Relaxed surfaces of Fe7Si4O16 (P21/c)

Miller indices refer to the conventional cell with roughly a = 12.0 Å, b = 4.9 Å, c = 10.4 Å, beta = 90.9°. A slab's termination, or an adsorbate's site, needn't be the most stable one. Unless it was free, the lattice is the bulk crystal's, which may come from another functional.

A (001) slab with CO added as an adsorbate (1 C, 28 Fe, 65 O and 16 Si atoms), relaxed in r2SCAN+U with the first 34 atoms held:
110
Lattice="9.6883 0 0 0 11.8594 0 0 0 23.9858" pbc="T T F"
O 0.816 6.335 6.035
O 5.652 6.34 6.036
Fe 0.292 4.598 6.237
Fe 5.139 4.6 6.238
Fe 0.187 10.408 6.23
Fe 5.031 10.411 6.231
O 0.947 2.852 6.344
O 5.795 2.856 6.347
O 0.87 0.263 6.399
O 5.714 0.266 6.394
O 1.183 8.85 6.554
O 6.026 8.852 6.558
Si 0.252 1.6 7.093
Si 5.097 1.602 7.092
Si 0.392 7.469 7.052
Si 5.231 7.472 7.056
O 3.65 7.685 7.173
O 8.498 7.679 7.165
O 3.493 1.596 7.279
O 8.338 1.592 7.284
O 3.676 10.419 7.669
O 8.518 10.415 7.668
O 3.948 4.473 7.772
O 8.793 4.472 7.772
Fe 2.343 0.147 8.088
Fe 7.185 0.143 8.089
Fe 2.367 3.17 8.054
Fe 7.213 3.167 8.06
Fe 2.471 8.725 8.128
Fe 7.321 8.719 8.121
O 0.943 1.607 8.609
O 5.785 1.605 8.608
O 1.029 7.451 8.621
O 5.873 7.452 8.622
O 1.23 10.422 9.051
O 6.076 10.425 9.053
Si 4.459 10.395 9.152
Si 9.302 10.392 9.151
O 1.331 4.414 9.339
O 6.173 4.416 9.335
Si 4.567 4.534 9.264
Si 9.415 4.534 9.262
O 3.789 9.01 9.737
O 8.63 9.008 9.737
O 3.763 11.63 9.947
O 8.609 11.628 9.945
O 3.765 3.325 10.074
O 8.609 3.323 10.067
O 3.942 5.804 10.087
O 8.783 5.807 10.078
Fe 4.696 1.561 10.412
Fe 9.541 1.561 10.407
Fe 0.038 7.449 10.446
Fe 4.897 7.447 10.441
Fe 2.48 4.65 11.044
Fe 7.321 4.656 11.029
Fe 2.27 10.525 11.075
Fe 7.114 10.527 11.077
O 1.51 6.278 11.401
O 6.361 6.286 11.405
O 1.332 8.761 11.398
O 6.18 8.766 11.408
O 1.342 0.462 11.541
O 6.191 0.468 11.55
O 1.382 3.085 11.752
O 6.222 3.091 11.751
O 3.737 7.679 12.134
Si 2.134 7.557 12.211
Si 6.974 7.56 12.241
O 8.58 7.673 12.162
Si 2.046 1.693 12.333
Si 6.892 1.704 12.335
O 3.662 1.663 12.437
O 8.509 1.671 12.438
O 8.331 4.631 12.816
O 3.473 4.644 12.863
O 3.353 10.492 12.881
O 8.201 10.492 12.878
Fe 4.767 0.097 13.406
Fe 9.612 0.074 13.392
Fe 0.077 3.378 13.357
Fe 4.941 3.401 13.366
Fe 4.773 8.929 13.413
Fe 9.606 8.892 13.471
O 1.519 7.619 13.705
O 6.325 7.632 13.712
O 1.26 1.672 13.817
O 6.125 1.696 13.828
O 1.06 10.488 14.216
O 5.901 10.505 14.214
O 1.264 4.4 14.331
O 6.108 4.484 14.297
Si 2.844 4.629 14.432
Si 7.695 4.696 14.377
Si 2.664 10.494 14.397
Si 7.507 10.477 14.388
O 3.649 3.256 14.935
O 8.456 3.316 14.937
O 3.361 9.241 15.146
O 8.162 9.17 15.094
O 3.28 11.831 15.097
O 8.128 11.804 15.108
Fe 2.636 1.702 15.237
Fe 7.531 1.7 15.226
Fe 2.691 7.497 15.241
O 8.155 5.92 15.268
O 3.268 5.771 15.444
Fe 7.263 7.529 15.476
C 5.859 7.532 16.903
O 5.069 7.483 17.711

A (001) slab with CO added as an adsorbate (1 C, 28 Fe, 65 O and 16 Si atoms), relaxed in r2SCAN+U with the first 34 atoms held:
110
Lattice="9.6883 0 0 0 11.8594 0 0 0 23.9858" pbc="T T F"
O 0.816 6.335 6.035
O 5.652 6.34 6.036
Fe 0.292 4.598 6.237
Fe 5.139 4.6 6.238
Fe 0.187 10.408 6.23
Fe 5.031 10.411 6.231
O 0.947 2.852 6.344
O 5.795 2.856 6.347
O 0.87 0.263 6.399
O 5.714 0.266 6.394
O 1.183 8.85 6.554
O 6.026 8.852 6.558
Si 0.252 1.6 7.093
Si 5.097 1.602 7.092
Si 0.392 7.469 7.052
Si 5.231 7.472 7.056
O 3.65 7.685 7.173
O 8.498 7.679 7.165
O 3.493 1.596 7.279
O 8.338 1.592 7.284
O 3.676 10.419 7.669
O 8.518 10.415 7.668
O 3.948 4.473 7.772
O 8.793 4.472 7.772
Fe 2.343 0.147 8.088
Fe 7.185 0.143 8.089
Fe 2.367 3.17 8.054
Fe 7.213 3.167 8.06
Fe 2.471 8.725 8.128
Fe 7.321 8.719 8.121
O 0.943 1.607 8.609
O 5.785 1.605 8.608
O 1.029 7.451 8.621
O 5.873 7.452 8.622
O 1.232 10.418 9.05
O 6.076 10.421 9.052
Si 4.459 10.394 9.152
Si 9.303 10.391 9.151
O 1.325 4.416 9.337
O 6.17 4.414 9.339
Si 4.565 4.534 9.264
Si 9.408 4.534 9.266
O 3.789 9.009 9.738
O 8.634 9.005 9.737
O 3.762 11.629 9.943
O 8.613 11.628 9.944
O 3.757 3.326 10.07
O 8.602 3.324 10.073
O 3.94 5.805 10.086
O 8.784 5.803 10.092
Fe 4.692 1.563 10.405
Fe 9.545 1.562 10.409
Fe 0.051 7.443 10.441
Fe 4.896 7.444 10.437
Fe 2.468 4.645 11.04
Fe 7.31 4.64 11.047
Fe 2.269 10.533 11.072
Fe 7.119 10.527 11.074
O 1.519 6.29 11.398
O 6.364 6.286 11.395
O 1.337 8.768 11.413
O 6.184 8.766 11.415
O 1.347 0.466 11.543
O 6.188 0.457 11.525
O 1.365 3.083 11.743
O 6.204 3.075 11.744
O 3.754 7.678 12.14
Si 2.149 7.561 12.218
Si 6.989 7.555 12.22
O 8.594 7.677 12.15
Si 2.039 1.702 12.342
Si 6.88 1.69 12.322
O 3.658 1.672 12.429
O 8.497 1.668 12.428
O 3.449 4.631 12.852
O 8.27 4.624 12.874
O 3.363 10.474 12.869
O 8.209 10.492 12.877
Fe 4.758 0.086 13.39
Fe 9.609 0.098 13.397
Fe 4.871 3.332 13.356
Fe 0.048 3.363 13.359
Fe 4.792 8.93 13.418
Fe 9.641 8.925 13.425
O 1.549 7.629 13.717
O 6.365 7.612 13.711
O 1.256 1.686 13.814
O 6.1 1.652 13.805
O 1.064 10.504 14.199
O 5.914 10.496 14.203
O 1.205 4.445 14.295
O 6.054 4.351 14.338
Si 2.793 4.608 14.409
Si 7.633 4.595 14.441
Si 2.668 10.511 14.38
Si 7.519 10.487 14.392
O 3.534 3.186 14.883
O 8.452 3.227 14.942
O 3.264 0.035 15.016
O 8.213 9.228 15.133
O 8.135 11.818 15.105
Fe 7.443 1.672 15.243
Fe 2.771 7.497 15.229
Fe 7.563 7.481 15.238
O 3.358 9.275 15.162
Fe 2.502 1.693 15.434
O 3.238 5.735 15.429
O 8.038 5.733 15.463
C 1.251 1.977 16.972
O 0.518 2.153 17.811

A (001) slab with CO added as an adsorbate (1 C, 28 Fe, 65 O and 16 Si atoms), relaxed in r2SCAN+U with the first 34 atoms held:
110
Lattice="9.6883 0 0 0 11.8594 0 0 0 23.9858" pbc="T T F"
O 0.816 6.335 6.035
O 5.652 6.34 6.036
Fe 0.292 4.598 6.237
Fe 5.139 4.6 6.238
Fe 0.187 10.408 6.23
Fe 5.031 10.411 6.231
O 0.947 2.852 6.344
O 5.795 2.856 6.347
O 0.87 0.263 6.399
O 5.714 0.266 6.394
O 1.183 8.85 6.554
O 6.026 8.852 6.558
Si 0.252 1.6 7.093
Si 5.097 1.602 7.092
Si 0.392 7.469 7.052
Si 5.231 7.472 7.056
O 3.65 7.685 7.173
O 8.498 7.679 7.165
O 3.493 1.596 7.279
O 8.338 1.592 7.284
O 3.676 10.419 7.669
O 8.518 10.415 7.668
O 3.948 4.473 7.772
O 8.793 4.472 7.772
Fe 2.343 0.147 8.088
Fe 7.185 0.143 8.089
Fe 2.367 3.17 8.054
Fe 7.213 3.167 8.06
Fe 2.471 8.725 8.128
Fe 7.321 8.719 8.121
O 0.943 1.607 8.609
O 5.785 1.605 8.608
O 1.029 7.451 8.621
O 5.873 7.452 8.622
O 1.232 10.418 9.049
O 6.076 10.42 9.052
Si 4.46 10.394 9.152
Si 9.303 10.391 9.151
O 1.325 4.416 9.336
O 6.171 4.413 9.339
Si 4.566 4.534 9.264
Si 9.408 4.533 9.266
O 3.789 9.009 9.738
O 8.633 9.005 9.737
O 3.762 11.629 9.942
O 8.612 11.627 9.944
O 3.757 3.326 10.069
O 8.602 3.324 10.073
O 3.94 5.805 10.085
O 8.784 5.802 10.092
Fe 4.69 1.563 10.404
Fe 9.546 1.562 10.409
Fe 0.051 7.442 10.441
Fe 4.898 7.443 10.437
Fe 2.469 4.644 11.039
Fe 7.311 4.638 11.048
Fe 2.268 10.532 11.072
Fe 7.12 10.524 11.075
O 1.519 6.288 11.4
O 6.364 6.284 11.396
O 1.337 8.765 11.412
O 6.184 8.763 11.416
O 1.349 0.466 11.541
O 6.187 0.455 11.524
O 1.366 3.084 11.741
O 6.202 3.074 11.741
O 3.755 7.675 12.139
Si 2.15 7.559 12.218
Si 6.989 7.552 12.223
O 8.595 7.675 12.15
Si 2.039 1.702 12.341
Si 6.879 1.689 12.319
O 3.658 1.672 12.429
O 8.495 1.667 12.427
O 3.45 4.629 12.852
O 8.27 4.624 12.874
O 3.362 10.471 12.868
O 8.211 10.489 12.877
Fe 4.76 0.082 13.385
Fe 9.609 0.099 13.397
Fe 4.87 3.33 13.357
Fe 0.05 3.362 13.357
Fe 4.791 8.928 13.418
Fe 9.643 8.925 13.422
O 1.55 7.631 13.717
O 6.365 7.609 13.714
O 1.256 1.688 13.811
O 6.099 1.651 13.802
O 1.064 10.507 14.201
O 5.916 10.492 14.202
O 6.054 4.349 14.337
O 1.206 4.445 14.294
Si 2.793 4.608 14.409
Si 7.633 4.594 14.441
Si 2.668 10.513 14.38
Si 7.52 10.482 14.391
O 3.534 3.186 14.886
O 8.453 3.226 14.94
O 3.266 0.038 15.013
O 8.216 9.221 15.129
O 8.135 11.812 15.107
Fe 7.447 1.667 15.237
Fe 2.779 7.498 15.225
Fe 7.556 7.479 15.246
O 3.355 9.28 15.169
Fe 2.503 1.692 15.435
O 3.241 5.736 15.426
O 8.036 5.731 15.465
C 1.217 1.905 16.952
O 0.448 2.012 17.77

A (001) slab with H2O added as an adsorbate (28 Fe, 2 H, 65 O and 16 Si atoms, net moment 2 μB), relaxed in r2SCAN+U with the first 34 atoms held:
111
Lattice="9.6883 0 0 0 11.8594 0 0 0 23.9858" pbc="T T F"
O 0.816 6.335 6.035
O 5.652 6.34 6.036
Fe 0.292 4.598 6.237
Fe 5.139 4.6 6.238
Fe 0.187 10.408 6.23
Fe 5.031 10.411 6.231
O 0.947 2.852 6.344
O 5.795 2.856 6.347
O 0.87 0.263 6.399
O 5.714 0.266 6.394
O 1.183 8.85 6.554
O 6.026 8.852 6.558
Si 0.252 1.6 7.093
Si 5.097 1.602 7.092
Si 0.392 7.469 7.052
Si 5.231 7.472 7.056
O 3.65 7.685 7.173
O 8.498 7.679 7.165
O 3.493 1.596 7.279
O 8.338 1.592 7.284
O 3.676 10.419 7.669
O 8.518 10.415 7.668
O 3.948 4.473 7.772
O 8.793 4.472 7.772
Fe 2.343 0.147 8.088
Fe 7.185 0.143 8.089
Fe 2.367 3.17 8.054
Fe 7.213 3.167 8.06
Fe 2.471 8.725 8.128
Fe 7.321 8.719 8.121
O 0.943 1.607 8.609
O 5.785 1.605 8.608
O 1.029 7.451 8.621
O 5.873 7.452 8.622
O 1.23 10.424 9.051
O 6.072 10.426 9.056
Si 4.455 10.4 9.155
Si 9.302 10.391 9.152
O 1.338 4.4 9.349
O 6.17 4.412 9.326
Si 4.565 4.522 9.265
Si 9.425 4.521 9.262
O 3.787 9.008 9.733
O 8.625 9.003 9.73
O 3.759 11.63 9.957
O 8.611 11.62 9.957
O 3.769 3.322 10.089
O 8.618 3.31 10.061
O 3.938 5.804 10.077
O 8.784 5.791 10.077
Fe 4.723 1.576 10.441
Fe 9.549 1.56 10.433
Fe 0.043 7.425 10.406
Fe 4.879 7.43 10.4
Fe 7.32 4.6 11.038
Fe 2.504 4.655 11.094
Fe 7.111 10.547 11.08
Fe 2.267 10.566 11.086
O 1.507 6.315 11.347
O 6.361 6.282 11.343
O 1.317 8.808 11.396
O 6.156 8.782 11.403
O 6.171 0.442 11.568
O 1.335 0.48 11.601
O 6.3 3.046 11.705
O 1.377 3.111 11.812
Si 6.979 7.55 12.146
O 3.717 7.694 12.138
O 8.573 7.681 12.126
Si 2.112 7.58 12.177
Si 6.913 1.675 12.344
O 8.53 1.601 12.432
Si 2.038 1.716 12.391
O 3.65 1.656 12.48
O 8.343 4.63 12.86
O 3.399 4.714 12.872
O 3.334 10.496 12.924
O 8.172 10.458 12.943
Fe 4.758 8.97 13.31
Fe 4.754 0.138 13.44
Fe 9.593 0.103 13.441
Fe 4.941 3.39 13.406
Fe 0.166 3.486 13.45
Fe 9.603 8.954 13.358
O 1.428 7.629 13.646
O 6.312 7.591 13.632
O 6.207 1.622 13.85
O 1.265 1.729 13.884
O 5.853 10.46 14.224
O 1.039 10.482 14.252
O 6.133 4.501 14.429
O 1.269 4.61 14.406
Si 7.697 4.675 14.414
Si 2.649 10.489 14.44
Si 7.457 10.452 14.442
Si 2.883 4.709 14.454
O 8.521 3.343 15.001
O 3.548 3.351 15.077
O 3.266 11.816 15.145
Fe 7.596 1.699 15.227
Fe 2.433 7.514 15.236
O 8.021 9.093 15.174
O 3.311 9.198 15.188
O 8.093 11.746 15.19
Fe 2.692 1.724 15.287
O 8.166 5.981 15.26
Fe 7.126 7.46 15.297
O 3.394 5.926 15.394
H 4.759 6.657 15.956
H 4.862 8.205 16.177
O 5.377 7.384 16.305

A (001) slab with H2O added as an adsorbate (28 Fe, 2 H, 65 O and 16 Si atoms), relaxed in r2SCAN+U with the first 34 atoms held:
111
Lattice="9.6883 0 0 0 11.8594 0 0 0 23.9858" pbc="T T F"
O 0.816 6.335 6.035
O 5.652 6.34 6.036
Fe 0.292 4.598 6.237
Fe 5.139 4.6 6.238
Fe 0.187 10.408 6.23
Fe 5.031 10.411 6.231
O 0.947 2.852 6.344
O 5.795 2.856 6.347
O 0.87 0.263 6.399
O 5.714 0.266 6.394
O 1.183 8.85 6.554
O 6.026 8.852 6.558
Si 0.252 1.6 7.093
Si 5.097 1.602 7.092
Si 0.392 7.469 7.052
Si 5.231 7.472 7.056
O 3.65 7.685 7.173
O 8.498 7.679 7.165
O 3.493 1.596 7.279
O 8.338 1.592 7.284
O 3.676 10.419 7.669
O 8.518 10.415 7.668
O 3.948 4.473 7.772
O 8.793 4.472 7.772
Fe 2.343 0.147 8.088
Fe 7.185 0.143 8.089
Fe 2.367 3.17 8.054
Fe 7.213 3.167 8.06
Fe 2.471 8.725 8.128
Fe 7.321 8.719 8.121
O 0.943 1.607 8.609
O 5.785 1.605 8.608
O 1.029 7.451 8.621
O 5.873 7.452 8.622
O 1.232 10.416 9.049
O 6.076 10.42 9.053
Si 4.459 10.395 9.152
Si 9.303 10.389 9.151
O 1.328 4.421 9.333
O 6.174 4.413 9.339
Si 4.569 4.535 9.262
Si 9.41 4.535 9.266
O 3.789 9.009 9.738
O 8.632 9.003 9.737
O 3.761 11.629 9.942
O 8.612 11.625 9.944
O 3.761 3.328 10.068
O 8.607 3.326 10.08
O 3.945 5.808 10.081
O 8.784 5.801 10.096
Fe 4.687 1.564 10.409
Fe 9.546 1.557 10.404
Fe 0.049 7.443 10.44
Fe 4.896 7.45 10.437
Fe 7.304 4.639 11.046
Fe 2.485 4.654 11.036
Fe 2.268 10.535 11.077
Fe 7.11 10.534 11.076
O 1.521 6.289 11.397
O 6.362 6.284 11.398
O 1.332 8.768 11.41
O 6.18 8.766 11.422
O 1.352 0.468 11.533
O 6.187 0.47 11.51
O 1.389 3.085 11.72
O 6.198 3.093 11.761
O 3.75 7.682 12.143
Si 2.144 7.563 12.217
Si 6.983 7.553 12.225
O 8.589 7.673 12.155
Si 2.043 1.698 12.341
Si 6.872 1.698 12.317
O 3.66 1.674 12.438
O 8.489 1.681 12.425
O 3.483 4.656 12.848
O 8.269 4.61 12.896
O 3.349 10.48 12.88
O 8.198 10.495 12.876
Fe 0.069 3.369 13.282
Fe 4.731 0.098 13.42
Fe 9.6 0.103 13.402
Fe 4.88 3.34 13.406
Fe 4.78 8.935 13.424
Fe 9.631 8.931 13.42
O 1.536 7.631 13.713
O 6.356 7.599 13.716
O 6.101 1.644 13.804
O 1.229 1.7 13.791
O 1.205 4.472 14.228
O 1.047 10.502 14.197
O 5.9 10.495 14.198
O 6.113 4.283 14.43
Si 2.794 4.622 14.39
Si 2.651 10.52 14.393
Si 7.505 10.493 14.389
Si 7.684 4.585 14.477
O 3.54 3.219 14.883
O 3.234 0.037 15.037
O 8.541 3.23 14.996
O 8.196 9.233 15.134
O 8.115 11.829 15.096
Fe 7.446 1.691 15.235
Fe 2.747 7.507 15.229
Fe 7.566 7.48 15.231
O 3.345 9.277 15.165
O 3.194 5.743 15.44
Fe 2.458 1.708 15.452
O 8.093 5.742 15.478
H 0.278 3.047 16.081
O 0.999 2.655 16.632
H 1.287 3.364 17.216

A (001) slab with H2O added as an adsorbate (28 Fe, 2 H, 65 O and 16 Si atoms, net moment 2 μB), relaxed in r2SCAN+U with the first 34 atoms held:
111
Lattice="9.6883 0 0 0 11.8594 0 0 0 23.9858" pbc="T T F"
O 0.816 6.335 6.035
O 5.652 6.34 6.036
Fe 0.292 4.598 6.237
Fe 5.139 4.6 6.238
Fe 0.187 10.408 6.23
Fe 5.031 10.411 6.231
O 0.947 2.852 6.344
O 5.795 2.856 6.347
O 0.87 0.263 6.399
O 5.714 0.266 6.394
O 1.183 8.85 6.554
O 6.026 8.852 6.558
Si 0.252 1.6 7.093
Si 5.097 1.602 7.092
Si 0.392 7.469 7.052
Si 5.231 7.472 7.056
O 3.65 7.685 7.173
O 8.498 7.679 7.165
O 3.493 1.596 7.279
O 8.338 1.592 7.284
O 3.676 10.419 7.669
O 8.518 10.415 7.668
O 3.948 4.473 7.772
O 8.793 4.472 7.772
Fe 2.343 0.147 8.088
Fe 7.185 0.143 8.089
Fe 2.367 3.17 8.054
Fe 7.213 3.167 8.06
Fe 2.471 8.725 8.128
Fe 7.321 8.719 8.121
O 0.943 1.607 8.609
O 5.785 1.605 8.608
O 1.029 7.451 8.621
O 5.873 7.452 8.622
O 1.231 10.42 9.052
O 6.074 10.424 9.053
Si 4.457 10.394 9.154
Si 9.302 10.395 9.152
O 1.334 4.41 9.333
O 6.177 4.403 9.341
Si 4.573 4.521 9.264
Si 9.418 4.524 9.262
O 3.785 9.004 9.735
O 8.629 9.005 9.732
O 3.763 11.622 9.958
O 8.612 11.626 9.955
O 3.775 3.315 10.077
O 8.614 3.318 10.073
O 3.937 5.792 10.084
O 8.787 5.803 10.072
Fe 4.707 1.558 10.427
Fe 9.567 1.574 10.448
Fe 0.047 7.431 10.409
Fe 4.876 7.424 10.401
Fe 2.476 4.611 11.064
Fe 7.346 4.634 11.062
Fe 2.261 10.548 11.09
Fe 7.123 10.552 11.076
O 6.356 6.307 11.331
O 1.516 6.279 11.361
O 1.322 8.778 11.398
O 6.155 8.799 11.406
O 6.167 0.448 11.584
O 1.349 0.462 11.579
O 1.445 3.077 11.742
O 6.234 3.064 11.763
Si 6.978 7.566 12.147
O 3.718 7.671 12.142
O 8.573 7.692 12.126
Si 2.114 7.55 12.184
O 8.507 1.601 12.445
Si 2.061 1.702 12.369
Si 6.902 1.677 12.359
O 3.686 1.649 12.457
O 8.265 4.684 12.825
O 3.494 4.631 12.91
O 3.325 10.482 12.935
O 8.196 10.469 12.925
Fe 4.756 8.967 13.3
Fe 4.742 0.117 13.437
Fe 9.622 0.114 13.439
Fe 4.971 3.399 13.374
Fe 9.612 8.949 13.372
Fe 0.168 3.487 13.489
O 6.309 7.61 13.632
O 1.428 7.598 13.653
O 1.34 1.644 13.867
O 6.146 1.694 13.858
O 5.869 10.467 14.203
O 6.058 4.586 14.284
O 1.041 10.465 14.268
Si 7.657 4.711 14.367
Si 7.473 10.473 14.416
Si 2.956 4.65 14.517
Si 2.65 10.462 14.461
O 1.385 4.498 14.572
O 3.753 3.27 15.012
O 8.353 3.405 15.067
Fe 7.586 1.72 15.248
O 8.091 6.008 15.242
Fe 2.477 7.435 15.21
O 8.05 9.127 15.157
O 3.307 9.151 15.185
O 3.286 11.779 15.176
O 8.087 11.778 15.157
Fe 2.718 1.703 15.255
Fe 7.12 7.521 15.303
O 3.5 5.876 15.43
H 4.801 6.659 15.999
H 4.857 8.218 16.224
O 5.397 7.413 16.34

A (001) slab with H2O added as an adsorbate (28 Fe, 2 H, 65 O and 16 Si atoms), relaxed in r2SCAN+U with the first 34 atoms held:
111
Lattice="9.6883 0 0 0 11.8594 0 0 0 23.9858" pbc="T T F"
O 0.816 6.335 6.035
O 5.652 6.34 6.036
Fe 0.292 4.598 6.237
Fe 5.139 4.6 6.238
Fe 0.187 10.408 6.23
Fe 5.031 10.411 6.231
O 0.947 2.852 6.344
O 5.795 2.856 6.347
O 0.87 0.263 6.399
O 5.714 0.266 6.394
O 1.183 8.85 6.554
O 6.026 8.852 6.558
Si 0.252 1.6 7.093
Si 5.097 1.602 7.092
Si 0.392 7.469 7.052
Si 5.231 7.472 7.056
O 3.65 7.685 7.173
O 8.498 7.679 7.165
O 3.493 1.596 7.279
O 8.338 1.592 7.284
O 3.676 10.419 7.669
O 8.518 10.415 7.668
O 3.948 4.473 7.772
O 8.793 4.472 7.772
Fe 2.343 0.147 8.088
Fe 7.185 0.143 8.089
Fe 2.367 3.17 8.054
Fe 7.213 3.167 8.06
Fe 2.471 8.725 8.128
Fe 7.321 8.719 8.121
O 0.943 1.607 8.609
O 5.785 1.605 8.608
O 1.029 7.451 8.621
O 5.873 7.452 8.622
O 1.231 10.418 9.048
O 6.075 10.421 9.052
Si 4.459 10.395 9.152
Si 9.303 10.389 9.151
O 1.328 4.42 9.334
O 6.174 4.413 9.339
Si 4.568 4.535 9.262
Si 9.41 4.534 9.266
O 3.79 9.009 9.738
O 8.633 9.003 9.736
O 3.761 11.63 9.942
O 8.611 11.625 9.945
O 3.761 3.328 10.068
O 8.607 3.324 10.079
O 3.945 5.809 10.081
O 8.783 5.801 10.096
Fe 4.687 1.564 10.409
Fe 9.547 1.556 10.404
Fe 0.049 7.443 10.439
Fe 4.896 7.449 10.437
Fe 7.302 4.638 11.045
Fe 2.486 4.653 11.038
Fe 2.269 10.534 11.077
Fe 7.109 10.533 11.075
O 1.522 6.29 11.395
O 6.362 6.283 11.398
O 1.333 8.768 11.408
O 6.181 8.765 11.418
O 1.351 0.466 11.532
O 6.185 0.468 11.517
O 1.391 3.083 11.72
O 6.197 3.091 11.76
O 3.751 7.683 12.142
Si 2.145 7.564 12.216
Si 6.984 7.553 12.224
O 8.59 7.674 12.154
Si 2.044 1.695 12.342
Si 6.87 1.697 12.32
O 3.661 1.67 12.438
O 8.488 1.678 12.424
O 8.267 4.608 12.891
O 3.481 4.658 12.85
O 3.348 10.48 12.881
O 8.195 10.494 12.876
Fe 0.067 3.365 13.276
Fe 4.733 0.098 13.422
Fe 9.599 0.101 13.398
Fe 4.881 3.343 13.409
Fe 4.778 8.934 13.428
Fe 9.631 8.929 13.422
O 1.538 7.631 13.711
O 6.356 7.601 13.714
O 6.103 1.649 13.808
O 1.228 1.697 13.791
O 1.2 4.471 14.221
O 1.045 10.501 14.197
O 5.899 10.495 14.203
O 6.111 4.298 14.421
Si 2.788 4.62 14.39
Si 2.649 10.519 14.394
Si 7.504 10.491 14.389
Si 7.684 4.587 14.473
O 3.538 3.219 14.881
O 3.23 0.036 15.04
O 8.538 3.23 14.993
O 8.197 9.231 15.132
O 8.116 11.825 15.097
Fe 7.453 1.688 15.237
Fe 2.742 7.504 15.233
Fe 7.563 7.478 15.231
O 3.342 9.274 15.165
O 3.179 5.737 15.449
Fe 2.453 1.707 15.454
O 8.099 5.742 15.474
H 0.285 3.065 16.077
O 1.015 2.695 16.631
H 1.335 3.438 17.153

A (001) slab (28 Fe, 64 O and 16 Si atoms), relaxed in r2SCAN+U with the first 34 atoms held:
108
Lattice="9.6883 0 0 0 11.8594 0 0 0 23.9858" pbc="T T F"
O 0.816 6.335 6.035
O 5.652 6.34 6.036
Fe 0.292 4.598 6.237
Fe 5.139 4.6 6.238
Fe 0.187 10.408 6.23
Fe 5.031 10.411 6.231
O 0.947 2.852 6.344
O 5.795 2.856 6.347
O 0.87 0.263 6.399
O 5.714 0.266 6.394
O 1.183 8.85 6.554
O 6.026 8.852 6.558
Si 0.252 1.6 7.093
Si 5.097 1.602 7.092
Si 0.392 7.469 7.052
Si 5.231 7.472 7.056
O 3.65 7.685 7.173
O 8.498 7.679 7.165
O 3.493 1.596 7.279
O 8.338 1.592 7.284
O 3.676 10.419 7.669
O 8.518 10.415 7.668
O 3.948 4.473 7.772
O 8.793 4.472 7.772
Fe 2.343 0.147 8.088
Fe 7.185 0.143 8.089
Fe 2.367 3.17 8.054
Fe 7.213 3.167 8.06
Fe 2.471 8.725 8.128
Fe 7.321 8.719 8.121
O 0.943 1.607 8.609
O 5.785 1.605 8.608
O 1.029 7.451 8.621
O 5.873 7.452 8.622
O 1.231 10.419 9.05
O 6.075 10.422 9.053
Si 4.459 10.394 9.152
Si 9.303 10.391 9.151
O 1.328 4.415 9.338
O 6.172 4.414 9.338
Si 4.567 4.534 9.264
Si 9.411 4.534 9.264
O 3.789 9.01 9.739
O 8.633 9.005 9.737
O 3.762 11.63 9.944
O 8.608 11.627 9.943
O 3.76 3.326 10.073
O 8.604 3.325 10.071
O 3.942 5.805 10.087
O 8.786 5.804 10.088
Fe 4.693 1.562 10.406
Fe 9.538 1.561 10.406
Fe 0.051 7.445 10.44
Fe 4.895 7.446 10.439
Fe 2.473 4.646 11.042
Fe 7.318 4.646 11.044
Fe 2.271 10.527 11.076
Fe 7.115 10.528 11.075
O 1.519 6.285 11.396
O 6.364 6.286 11.396
O 1.337 8.764 11.413
O 6.182 8.765 11.412
O 1.341 0.461 11.538
O 6.186 0.461 11.537
O 1.367 3.082 11.746
O 6.213 3.082 11.744
O 3.749 7.678 12.144
O 8.593 7.677 12.147
Si 2.144 7.554 12.221
Si 6.988 7.556 12.22
Si 2.038 1.695 12.33
Si 6.883 1.696 12.33
O 3.654 1.669 12.43
O 8.499 1.668 12.43
O 3.45 4.637 12.86
O 8.3 4.636 12.858
O 3.36 10.488 12.874
O 8.207 10.486 12.872
Fe 4.763 0.087 13.394
Fe 9.61 0.083 13.392
Fe 0.055 3.366 13.356
Fe 4.899 3.368 13.354
Fe 4.789 8.925 13.421
Fe 9.634 8.922 13.426
O 1.527 7.614 13.714
O 6.368 7.616 13.711
O 1.255 1.67 13.813
O 6.098 1.673 13.812
O 1.069 10.493 14.204
O 5.914 10.496 14.198
O 1.23 4.403 14.317
O 6.076 4.415 14.304
Si 2.813 4.617 14.428
Si 7.659 4.619 14.426
Si 2.673 10.488 14.391
Si 7.517 10.489 14.388
O 3.609 3.238 14.924
O 8.449 3.239 14.924
O 3.37 9.236 15.135
O 8.21 9.236 15.135
O 3.291 11.823 15.091
O 8.136 11.824 15.088
Fe 7.457 1.68 15.249
Fe 2.727 7.489 15.244
Fe 7.563 7.49 15.243
Fe 2.613 1.68 15.25
O 3.236 5.749 15.448
O 8.082 5.752 15.445
